Relaxed crystal structures

Ta15Al (Pm-3m), relaxed in r2SCAN:
{"group": "Pm-3m", "cell": {"a": 6.596}, "sites": [["Al", "1a", 0, 0, 0], ["Ta", "1b", 0.5, 0.5, 0.5], ["Ta", "3c", 0, 0.5, 0.5], ["Ta", "3d", 0.5, 0, 0], ["Ta", "8g", 0.2515, 0.2515, 0.2515]]}

La2C (Fd-3m), relaxed in r2SCAN:
{"group": "Fd-3m", "origin": 2, "cell": {"a": 10.975}, "sites": [["La", "32e", 0.2408, 0.2408, 0.2408], ["C", "16c", 0, 0, 0]]}
